Relaxed surfaces of SrMnSiO5 (C2/c)

Miller indices refer to the conventional cell with roughly a = 6.6 Å, b = 8.8 Å, c = 6.9 Å, beta = 114.5°. A slab's termination, or an adsorbate's site, needn't be the most stable one. Unless it was free, the lattice is the bulk crystal's, which may come from another functional.

A (100) slab (8 Mn, 40 O, 8 Si and 8 Sr atoms), relaxed in r2SCAN:
64
Lattice="6.9372 0 0 0 8.778 0 0 0 26.7743" pbc="T T F"
O 4.399 0.806 7.831
O 0.929 7.973 7.833
O 6.485 2.55 8.379
O 3.016 6.229 8.379
Sr 1.928 1.366 8.517
Sr 5.396 7.413 8.516
O 1.786 3.875 8.681
O 5.255 4.905 8.68
Si 5.147 1.72 8.899
Si 1.678 7.059 8.901
Mn 0.01 4.212 9.048
Mn 3.479 4.568 9.047
O 4.02 2.774 9.484
O 0.551 6.005 9.486
O 5.737 0.658 10.041
O 2.27 8.12 10.042
O 6.717 3.718 10.768
O 3.249 5.06 10.768
O 1.58 1.754 11.161
O 5.048 7.023 11.161
Mn 5.553 0.009 11.78
Mn 2.085 8.768 11.781
O 3.824 0.526 11.883
Si 0.414 2.642 11.876
Si 3.883 6.136 11.877
O 0.355 8.252 11.881
Sr 3.768 2.925 11.951
Sr 0.298 5.852 11.953
O 6.073 1.772 12.402
O 2.604 7.005 12.403
O 1.025 3.624 13.028
O 4.495 5.153 13.027
O 1.875 0.764 13.747
O 5.345 8.013 13.746
O 3.766 2.616 14.371
O 0.297 6.161 14.373
Sr 6.072 1.463 14.821
Sr 2.602 7.314 14.823
Si 2.487 1.747 14.897
O 6.015 3.863 14.893
O 2.546 4.915 14.891
Si 5.956 7.031 14.898
Mn 0.817 4.398 14.994
Mn 4.285 4.379 14.993
O 1.322 2.634 15.614
O 4.79 6.143 15.613
O 3.121 0.671 16.007
O 6.591 8.107 16.006
O 4.1 3.731 16.733
O 0.633 5.047 16.734
O 5.819 1.616 17.288
O 2.35 7.163 17.29
Mn 2.891 0.179 17.727
Mn 6.36 8.601 17.727
Si 4.692 2.67 17.873
Si 1.223 6.109 17.875
O 1.115 0.516 18.094
O 4.584 8.264 18.093
Sr 0.974 3.025 18.259
Sr 4.442 5.755 18.258
O 3.354 1.84 18.395
O 6.822 6.939 18.395
O 5.441 3.584 18.942
O 1.971 5.195 18.943
